Relaxed structures from a DFT study of these cases:
- interstitial P in RuAl (Pm-3m)
- P on Ru's site in RuAl (Pm-3m)
- P on Al's site in RuAl (Pm-3m)

They can include metastable forms and reference structures, such as a clean host or a free molecule. Learned potentials proposed many of the starting structures, and made any amorphous part.

A periodic cell (Al108PRu108), relaxed in r2SCAN:
217
Lattice="8.9509 8.9509 8.9509 -8.9509 8.9509 -8.9509 -8.9509 -8.9509 8.9509" pbc="T T T"
Ru -8.951 5.995 -5.975
Ru -8.951 8.917 -5.934
Al -7.431 7.437 -4.454
Al -7.399 10.443 -4.466
Ru -11.929 5.969 -2.985
Ru -8.951 5.971 -2.987
Ru -5.973 5.969 -2.985
Ru -5.949 8.951 -2.976
Ru -5.949 11.935 -2.976
Al -13.385 4.506 -1.523
Al -10.429 4.486 -1.503
Al -7.473 4.486 -1.503
Al -4.517 4.506 -1.523
Al -1.52 4.497 -1.513
Al -1.483 7.449 -1.477
Al -7.468 7.474 -1.502
Al -4.475 7.461 -1.49
Al -4.465 10.443 -1.486
Al -1.484 10.443 -1.479
Al -1.483 13.436 -1.477
Ru -14.827 3.044 -0.06
Ru -3.075 3.044 -0.06
Ru -11.898 3.002 -0.018
Ru -8.951 2.988 -0.004
Ru -6.003 3.002 -0.018
Ru 0 5.939 0.007
Ru -11.915 5.983 -0.004
Ru -8.951 5.978 -0.003
Ru -5.986 5.983 -0.004
Ru -3.002 5.975 0
Ru -2.982 8.949 0.005
Ru 0 8.946 0.007
Ru -5.969 8.956 -0.001
Ru -5.969 11.929 -0.001
Ru -2.982 11.936 0.005
Ru 0 11.939 0.007
Ru 0 14.946 0.007
Al -15.741 1.492 1.492
Al -13.255 1.492 1.492
Al -10.428 1.492 1.492
Al -7.473 1.492 1.492
Al -4.647 1.492 1.492
Al -2.161 1.492 1.492
P 0 1.492 1.492
Al -13.38 4.499 1.492
Al -10.431 4.487 1.492
Al -7.471 4.487 1.492
Al -4.522 4.499 1.492
Al -1.552 4.485 1.492
Al -1.49 7.448 1.492
Al 1.49 7.448 1.492
Al -7.467 7.472 1.492
Al -4.486 7.465 1.492
Al -4.475 10.443 1.492
Al -1.49 10.443 1.492
Al 1.49 10.443 1.492
Al -1.49 13.438 1.492
Al 1.49 13.438 1.492
Ru -14.827 -0.06 3.044
Ru -3.075 -0.06 3.044
Ru -11.898 -0.018 3.002
Ru -8.951 -0.004 2.988
Ru -6.003 -0.018 3.002
Ru -14.827 3.044 3.044
Ru -11.898 3.002 3.002
Ru -8.951 2.988 2.988
Ru -6.003 3.002 3.002
Ru -3.075 3.044 3.044
Ru 0 3.017 3.017
Ru 0 5.939 2.976
Ru -11.915 5.983 2.988
Ru -8.951 5.978 2.986
Ru -5.986 5.983 2.988
Ru -3.002 5.975 2.984
Ru -2.982 8.949 2.979
Ru 0 8.946 2.977
Ru -5.969 8.956 2.985
Ru -5.969 11.929 2.985
Ru -2.982 11.936 2.979
Ru 0 11.939 2.977
Al -13.385 -1.523 4.506
Al -10.429 -1.503 4.486
Al -7.473 -1.503 4.486
Al -4.517 -1.523 4.506
Al -1.52 -1.513 4.497
Al -13.38 1.492 4.499
Al -10.431 1.492 4.487
Al -7.471 1.492 4.487
Al -4.522 1.492 4.499
Al -1.552 1.492 4.485
Al -13.385 4.506 4.506
Al -10.429 4.486 4.486
Al -7.473 4.486 4.486
Al -4.517 4.506 4.506
Al -1.52 4.497 4.497
Al 1.52 4.497 4.497
Al -1.483 7.449 4.461
Al 1.483 7.449 4.461
Al -7.468 7.474 4.486
Al -4.475 7.461 4.474
Al 4.475 7.461 4.474
Al -4.465 10.443 4.47
Al -1.484 10.443 4.462
Al 1.484 10.443 4.462
Al 4.465 10.443 4.47
Al -1.483 13.436 4.461
Al 1.483 13.436 4.461
Al 4.475 13.425 4.474
Ru 0 0.007 5.939
Ru 0 2.976 5.939
Ru -8.951 -5.975 5.995
Ru -11.929 -2.985 5.969
Ru -8.951 -2.987 5.971
Ru -5.973 -2.985 5.969
Ru -11.915 -0.004 5.983
Ru -8.951 -0.003 5.978
Ru -5.986 -0.004 5.983
Ru -3.002 0 5.975
Ru -11.915 2.988 5.983
Ru -8.951 2.986 5.978
Ru -5.986 2.988 5.983
Ru -3.002 2.984 5.975
Ru -11.929 5.969 5.969
Ru -8.951 5.971 5.971
Ru -5.973 5.969 5.969
Ru -2.978 5.966 5.966
Ru 0 5.964 5.964
Ru 2.978 5.966 5.966
Ru -2.964 8.947 5.951
Ru 0 8.948 5.956
Ru 2.964 8.947 5.951
Ru -5.949 8.951 5.959
Ru 5.949 8.951 5.959
Ru -5.949 11.935 5.959
Ru -2.964 11.939 5.951
Ru 0 11.937 5.956
Ru 2.964 11.939 5.951
Ru 5.949 11.935 5.959
Al -7.431 -4.454 7.437
Al -1.483 -1.477 7.449
Al -1.49 1.492 7.448
Al 1.49 1.492 7.448
Al -1.483 4.461 7.449
Al 1.483 4.461 7.449
Al -7.431 7.437 7.437
Al -4.434 7.428 7.428
Al -1.478 7.448 7.448
Al 1.478 7.448 7.448
Al 4.434 7.428 7.428
Al 7.431 7.437 7.437
Al -7.399 10.443 7.449
Al -4.429 10.443 7.436
Al -1.48 10.443 7.447
Al 1.48 10.443 7.447
Al 4.429 10.443 7.436
Al 7.399 10.443 7.449
Al -7.468 -1.502 7.474
Al -4.475 -1.49 7.461
Al -7.467 1.492 7.472
Al -4.486 1.492 7.465
Al -7.468 4.486 7.474
Al -4.475 4.474 7.461
Al 4.475 4.474 7.461
Ru -8.951 -5.934 8.917
Ru -2.982 0.005 8.949
Ru 0 0.007 8.946
Ru -2.982 2.979 8.949
Ru 0 2.977 8.946
Ru -2.964 5.951 8.947
Ru 0 5.956 8.948
Ru 2.964 5.951 8.947
Ru -8.951 8.917 8.917
Ru -5.876 8.89 8.89
Ru -2.948 8.933 8.933
Ru 0 8.947 8.947
Ru 2.948 8.933 8.933
Ru 5.876 8.89 8.89
Ru -5.949 -2.976 8.951
Ru -5.969 -0.001 8.956
Ru -5.969 2.985 8.956
Ru -5.949 5.959 8.951
Ru 5.949 5.959 8.951
Al -7.399 -4.466 10.443
Al -4.465 -1.486 10.443
Al -1.484 -1.479 10.443
Al -4.475 1.492 10.443
Al -1.49 1.492 10.443
Al 1.49 1.492 10.443
Al -4.465 4.47 10.443
Al -1.484 4.462 10.443
Al 1.484 4.462 10.443
Al 4.465 4.47 10.443
Al -7.399 7.449 10.443
Al -4.429 7.436 10.443
Al -1.48 7.447 10.443
Al 1.48 7.447 10.443
Al 4.429 7.436 10.443
Al 7.399 7.449 10.443
Ru -5.949 -2.976 11.935
Ru -5.969 -0.001 11.929
Ru -2.982 0.005 11.936
Ru 0 0.007 11.939
Ru -5.969 2.985 11.929
Ru -2.982 2.979 11.936
Ru 0 2.977 11.939
Ru -5.949 5.959 11.935
Ru -2.964 5.951 11.939
Ru 0 5.956 11.937
Ru 2.964 5.951 11.939
Ru 5.949 5.959 11.935
Al -1.483 -1.477 13.436
Al -1.49 1.492 13.438
Al 1.49 1.492 13.438
Al -1.483 4.461 13.436
Al 1.483 4.461 13.436
Al 4.475 4.474 13.425
Ru 0 0.007 14.946

A periodic cell (Al108PRu107), relaxed in r2SCAN:
216
Lattice="8.9509 8.9509 8.9509 -8.9509 8.9509 -8.9509 -8.9509 -8.9509 8.9509" pbc="T T T"
Ru -5.959 8.946 -5.959
Ru -5.936 5.943 -5.936
Al -4.468 4.472 -4.468
Al -7.468 7.464 -4.49
Al -4.462 7.462 -4.462
Al -4.464 10.433 -4.464
Ru -11.935 2.98 -2.98
Ru -5.972 2.984 -2.985
Ru -2.997 3.003 -2.997
Ru -8.952 5.97 -2.99
Ru -5.971 5.971 -2.984
Ru -2.975 5.963 -2.975
Ru -5.969 8.949 -2.981
Ru -2.974 8.949 -2.974
Ru -2.98 11.931 -2.98
Al -10.442 4.477 -1.495
Al -7.463 4.478 -1.495
Al -4.482 4.478 -1.489
Al -1.479 4.455 -1.479
Al -7.467 7.464 -1.497
Al -4.474 7.456 -1.491
Al -1.481 7.451 -1.481
Al -4.476 10.441 -1.492
Al -1.483 10.447 -1.483
Al -1.495 13.423 -1.495
Ru -15.066 0.016 0.016
Ru -11.961 0.004 0.004
Ru -8.948 0.002 0.002
Ru -5.952 0.003 0.003
Ru -2.974 0.004 0.004
Ru 0.016 2.836 0.016
Ru -11.932 2.982 -0.002
Ru -8.951 2.985 -0.002
Ru -5.975 2.987 -0.002
Ru -2.984 2.967 -0.005
Ru 0.004 5.941 0.004
Ru -8.952 5.967 -0.001
Ru -5.973 5.97 -0.001
Ru -2.981 5.96 -0.001
Ru -5.966 8.949 0
Ru -2.984 8.95 -0.001
Ru 0.002 8.954 0.002
Ru -2.987 11.932 -0.001
Ru 0.003 11.95 0.003
Ru 0.004 14.928 0.004
P 0.194 0.194 0.194
Al -13.434 1.493 1.493
Al -10.445 1.489 1.489
Al -7.458 1.489 1.489
Al -4.486 1.505 1.505
Al -10.443 4.474 1.49
Al -7.461 4.476 1.491
Al -4.479 4.475 1.484
Al -1.487 4.461 1.483
Al 1.493 4.468 1.493
Al -7.465 7.463 1.495
Al -4.473 7.456 1.488
Al -1.487 7.454 1.484
Al 1.489 7.457 1.489
Al -4.475 10.441 1.49
Al -1.488 10.446 1.485
Al 1.489 10.444 1.489
Al -1.503 13.42 1.497
Al 1.505 13.416 1.505
Al -1.593 1.571 1.571
Al 1.631 1.631 1.631
Al 1.571 16.309 1.571
Ru 0.016 0.016 2.836
Ru -11.935 -2.98 2.98
Ru -5.972 -2.985 2.984
Ru -2.997 -2.997 3.003
Ru -11.932 -0.002 2.982
Ru -8.951 -0.002 2.985
Ru -5.975 -0.002 2.987
Ru -2.984 -0.005 2.967
Ru -11.932 2.984 2.984
Ru -8.952 2.983 2.983
Ru -5.973 2.988 2.988
Ru -3.008 3.015 3.015
Ru -0.005 2.991 2.991
Ru 3.035 3.035 3.035
Ru -8.952 5.963 2.981
Ru -5.967 5.966 2.979
Ru -2.98 5.967 2.98
Ru -0.002 5.97 2.982
Ru 2.984 5.97 2.984
Ru -5.964 8.949 2.976
Ru -2.98 8.949 2.978
Ru -0.002 8.951 2.985
Ru 2.983 8.95 2.983
Ru -2.985 11.929 2.984
Ru -0.002 11.927 2.987
Ru 2.988 11.928 2.988
Ru -0.005 14.917 2.967
Al -4.468 -4.468 4.472
Al -10.442 -1.495 4.477
Al -7.463 -1.495 4.478
Al -4.482 -1.489 4.478
Al -1.479 -1.479 4.455
Al -10.443 1.49 4.474
Al -7.461 1.491 4.476
Al -4.479 1.484 4.475
Al -1.487 1.483 4.461
Al 1.493 1.493 4.468
Al -10.44 4.477 4.477
Al -7.464 4.479 4.479
Al -4.479 4.483 4.483
Al -1.489 4.489 4.489
Al 1.482 4.487 4.487
Al 4.496 4.496 4.496
Al -7.454 7.448 4.469
Al -4.473 7.462 4.469
Al -1.495 7.46 4.477
Al 1.49 7.458 4.474
Al 4.477 7.462 4.477
Al -4.476 10.435 4.472
Al -1.495 10.439 4.478
Al 1.491 10.44 4.476
Al 4.479 10.437 4.479
Al -1.489 13.42 4.478
Al 1.484 13.423 4.475
Ru -5.936 -5.936 5.943
Ru 0.004 0.004 5.941
Ru -8.952 -2.99 5.97
Ru -5.971 -2.984 5.971
Ru -2.975 -2.975 5.963
Ru -8.952 -0.001 5.967
Ru -5.973 -0.001 5.97
Ru -2.981 -0.001 5.96
Ru -8.952 2.981 5.963
Ru -5.967 2.979 5.966
Ru -2.98 2.98 5.967
Ru -0.002 2.982 5.97
Ru 2.984 2.984 5.97
Ru -8.955 5.982 5.982
Ru -5.948 5.954 5.954
Ru -2.988 5.976 5.976
Ru -0.002 5.977 5.977
Ru 2.98 5.971 5.971
Ru 5.962 5.962 5.962
Ru -5.984 8.946 5.967
Ru -2.99 8.95 5.97
Ru -0.001 8.95 5.967
Ru 5.982 8.947 5.982
Ru 2.981 8.95 5.963
Ru -0.001 11.929 5.97
Al -7.454 4.469 7.448
Al -7.42 7.402 7.402
Al 7.429 7.429 7.429
Al 4.469 10.448 7.448
Al 7.402 10.482 7.402
Al -7.468 -4.49 7.464
Al -4.462 -4.462 7.462
Al -7.467 -1.497 7.464
Al -4.474 -1.491 7.456
Al -1.481 -1.481 7.451
Al -7.465 1.495 7.463
Al -4.473 1.488 7.456
Al -1.487 1.484 7.454
Al 1.489 1.489 7.457
Al -4.473 4.469 7.462
Al -1.495 4.477 7.46
Al 1.49 4.474 7.458
Al 4.477 4.477 7.462
Al -4.496 7.472 7.472
Al -1.5 7.47 7.47
Al 1.497 7.468 7.468
Al 4.473 7.456 7.456
Al -4.49 10.434 7.464
Al -1.497 10.435 7.464
Al 1.495 10.436 7.463
Ru -5.959 -5.959 8.946
Ru -5.969 -2.981 8.949
Ru -2.974 -2.974 8.949
Ru -5.966 0 8.949
Ru -5.964 2.976 8.949
Ru -2.98 2.978 8.949
Ru -5.984 5.967 8.946
Ru -2.99 5.97 8.95
Ru -0.001 5.967 8.95
Ru 5.982 5.982 8.947
Ru -2.984 -0.001 8.95
Ru 0.002 0.002 8.954
Ru -0.002 2.985 8.951
Ru 2.983 2.983 8.95
Ru 2.981 5.963 8.95
Al -4.464 -4.464 10.433
Al -4.476 -1.492 10.441
Al -1.483 -1.483 10.447
Al -4.475 1.49 10.441
Al -1.488 1.485 10.446
Al 1.489 1.489 10.444
Al -4.476 4.472 10.435
Al -1.495 4.478 10.439
Al 1.491 4.476 10.44
Al 4.479 4.479 10.437
Al 4.469 7.448 10.448
Al -4.49 7.464 10.434
Al -1.497 7.464 10.435
Al 1.495 7.463 10.436
Al 7.402 7.402 10.482
Ru -2.98 -2.98 11.931
Ru -2.987 -0.001 11.932
Ru 0.003 0.003 11.95
Ru -2.985 2.984 11.929
Ru -0.002 2.987 11.927
Ru 2.988 2.988 11.928
Ru -0.001 5.97 11.929
Al -1.495 -1.495 13.423
Al -1.503 1.497 13.42
Al 1.505 1.505 13.416
Al -1.489 4.478 13.42
Al 1.484 4.475 13.423
Ru 0.004 0.004 14.928
Ru -0.005 2.967 14.917
Al 1.571 1.571 16.309

A periodic cell (Al107PRu108), relaxed in r2SCAN:
216
Lattice="8.9509 8.9509 8.9509 -8.9509 8.9509 -8.9509 -8.9509 -8.9509 8.9509" pbc="T T T"
Ru -8.958 5.971 -5.961
Ru -5.961 5.971 -5.961
Ru -6.027 9.011 -6.027
Al -10.446 4.473 -4.472
Al -7.459 4.476 -4.476
Al -4.472 4.473 -4.472
Al -7.459 7.472 -4.488
Al -4.486 7.47 -4.486
Al -4.488 10.443 -4.488
Ru -11.938 2.982 -2.98
Ru -8.95 2.983 -2.984
Ru -5.968 2.983 -2.984
Ru -2.98 2.982 -2.98
Ru -8.95 5.971 -2.988
Ru -5.968 5.971 -2.988
Ru -2.984 5.967 -2.984
Ru -5.961 8.944 -2.987
Ru -2.988 8.952 -2.988
Ru -2.988 11.933 -2.988
Al -13.439 1.492 -1.479
Al -10.444 1.492 -1.491
Al -7.459 1.492 -1.489
Al -4.474 1.492 -1.491
Al -1.479 1.492 -1.479
Al -10.44 4.479 -1.495
Al -7.459 4.476 -1.493
Al -4.478 4.479 -1.495
Al -1.481 4.465 -1.481
Al -7.459 7.46 -1.493
Al -4.472 7.456 -1.489
Al -1.495 7.462 -1.495
Al -4.476 10.443 -1.493
Al -1.493 10.443 -1.493
Al -1.495 13.423 -1.495
Ru -8.952 0 0
Ru -5.966 0 0
Ru -11.938 2.99 -0.007
Ru -8.952 2.984 0
Ru -5.966 2.984 0
Ru -2.98 2.99 -0.007
Ru -8.95 5.967 0.001
Ru -5.968 5.967 0.001
Ru -2.98 5.963 0.001
Ru -0.007 5.964 -0.007
Ru 0 8.95 0
Ru -5.967 8.951 -0.001
Ru -2.984 8.952 0.001
Ru -2.984 11.934 0.001
Ru 0 11.936 0
Ru -0.007 14.922 -0.007
Ru -14.978 0.06 0.06
Ru 0.06 0.06 0.06
Ru 0.06 2.924 0.06
Al -13.439 -1.479 1.492
Al -10.444 -1.491 1.492
Al -7.459 -1.489 1.492
Al -4.474 -1.491 1.492
Al -1.479 -1.479 1.492
Al -13.344 1.492 1.492
Al -10.445 1.492 1.492
Al -7.459 1.492 1.492
Al -4.473 1.492 1.492
Al -1.574 1.492 1.492
P 1.492 1.492 1.492
Al -10.444 4.475 1.492
Al -7.459 4.473 1.492
Al -4.474 4.475 1.492
Al -1.479 4.463 1.492
Al 1.492 4.558 1.492
Al -7.459 7.461 1.492
Al -4.475 7.458 1.492
Al -1.491 7.458 1.492
Al 1.492 7.457 1.492
Al -4.478 10.443 1.492
Al -1.489 10.443 1.492
Al 1.492 10.443 1.492
Al -1.491 13.427 1.492
Al 1.492 13.428 1.492
Al 1.492 16.328 1.492
Ru 0.06 0.06 2.924
Ru 0.06 2.924 2.924
Ru 2.924 2.924 2.924
Ru -11.938 -2.98 2.982
Ru -8.95 -2.984 2.983
Ru -5.968 -2.984 2.983
Ru -2.98 -2.98 2.982
Ru -11.938 -0.007 2.99
Ru -8.952 0 2.984
Ru -5.966 0 2.984
Ru -2.98 -0.007 2.99
Ru -11.938 2.99 2.99
Ru -8.952 2.984 2.984
Ru -5.966 2.984 2.984
Ru -2.98 2.99 2.99
Ru -8.95 5.967 2.983
Ru -5.968 5.967 2.983
Ru -2.98 5.963 2.982
Ru -0.007 5.964 2.99
Ru 2.99 5.964 2.99
Ru 0 8.95 2.984
Ru 2.984 8.95 2.984
Ru -5.967 8.951 2.985
Ru -2.984 8.952 2.983
Ru -2.984 11.934 2.983
Ru 0 11.936 2.984
Ru 2.984 11.936 2.984
Al -10.446 -4.472 4.473
Al -7.459 -4.476 4.476
Al -4.472 -4.472 4.473
Al -10.44 -1.495 4.479
Al -7.459 -1.493 4.476
Al -4.478 -1.495 4.479
Al -1.481 -1.481 4.465
Al -10.444 1.492 4.475
Al -7.459 1.492 4.473
Al -4.474 1.492 4.475
Al -1.479 1.492 4.463
Al -10.44 4.479 4.479
Al -7.459 4.476 4.476
Al -4.478 4.479 4.479
Al -1.481 4.465 4.465
Al 1.492 4.463 4.463
Al 4.465 4.465 4.465
Al -7.459 7.46 4.476
Al -4.472 7.456 4.473
Al -1.495 7.462 4.479
Al 1.492 7.458 4.475
Al 4.479 7.462 4.479
Al -4.476 10.443 4.476
Al -1.493 10.443 4.476
Al 1.492 10.443 4.473
Al 4.476 10.443 4.476
Al 1.492 1.492 4.558
Ru -8.958 -5.961 5.971
Ru -5.961 -5.961 5.971
Ru -8.95 -2.988 5.971
Ru -5.968 -2.988 5.971
Ru -2.984 -2.984 5.967
Ru -8.95 0.001 5.967
Ru -5.968 0.001 5.967
Ru -2.98 0.001 5.963
Ru -0.007 -0.007 5.964
Ru -8.95 2.983 5.967
Ru -5.968 2.983 5.967
Ru -2.98 2.982 5.963
Ru -0.007 2.99 5.964
Ru 2.99 2.99 5.964
Ru -8.95 5.971 5.971
Ru -5.968 5.971 5.971
Ru -2.984 5.967 5.967
Ru 0.001 5.963 5.963
Ru 2.982 5.963 5.963
Ru 5.967 5.967 5.967
Ru -5.961 8.944 5.971
Ru -2.988 8.952 5.971
Ru 0.001 8.952 5.967
Ru 2.983 8.952 5.967
Ru 5.971 8.952 5.971
Al -7.459 -4.488 7.472
Al -4.486 -4.486 7.47
Al -7.459 -1.493 7.46
Al -4.472 -1.489 7.456
Al -1.495 -1.495 7.462
Al -7.459 1.492 7.461
Al -4.475 1.492 7.458
Al -1.491 1.492 7.458
Al 1.492 1.492 7.457
Al -7.459 4.476 7.46
Al -4.472 4.473 7.456
Al -1.495 4.479 7.462
Al 1.492 4.475 7.458
Al 4.479 4.479 7.462
Al -7.459 7.472 7.472
Al -4.486 7.47 7.47
Al -1.489 7.456 7.456
Al 1.492 7.458 7.458
Al 4.473 7.456 7.456
Al 7.47 7.47 7.47
Ru -5.961 -2.987 8.944
Ru 0 0 8.95
Ru 0 2.984 8.95
Ru 2.984 2.984 8.95
Ru -5.961 5.971 8.944
Ru -2.987 8.944 8.944
Ru 5.971 8.944 8.944
Ru -6.027 -6.027 9.011
Ru -2.988 -2.988 8.952
Ru -5.967 -0.001 8.951
Ru -2.984 0.001 8.952
Ru -5.967 2.985 8.951
Ru -2.984 2.983 8.952
Ru -2.988 5.971 8.952
Ru 0.001 5.967 8.952
Ru 2.983 5.967 8.952
Ru 5.971 5.971 8.952
Al -4.488 -4.488 10.443
Al -4.476 -1.493 10.443
Al -1.493 -1.493 10.443
Al -4.478 1.492 10.443
Al -1.489 1.492 10.443
Al 1.492 1.492 10.443
Al -4.476 4.476 10.443
Al -1.493 4.476 10.443
Al 1.492 4.473 10.443
Al 4.476 4.476 10.443
Ru -2.988 -2.988 11.933
Ru -2.984 0.001 11.934
Ru 0 0 11.936
Ru -2.984 2.983 11.934
Ru 0 2.984 11.936
Ru 2.984 2.984 11.936
Al -1.495 -1.495 13.423
Al -1.491 1.492 13.427
Al 1.492 1.492 13.428
Ru -0.007 -0.007 14.922
Al 1.492 1.492 16.328
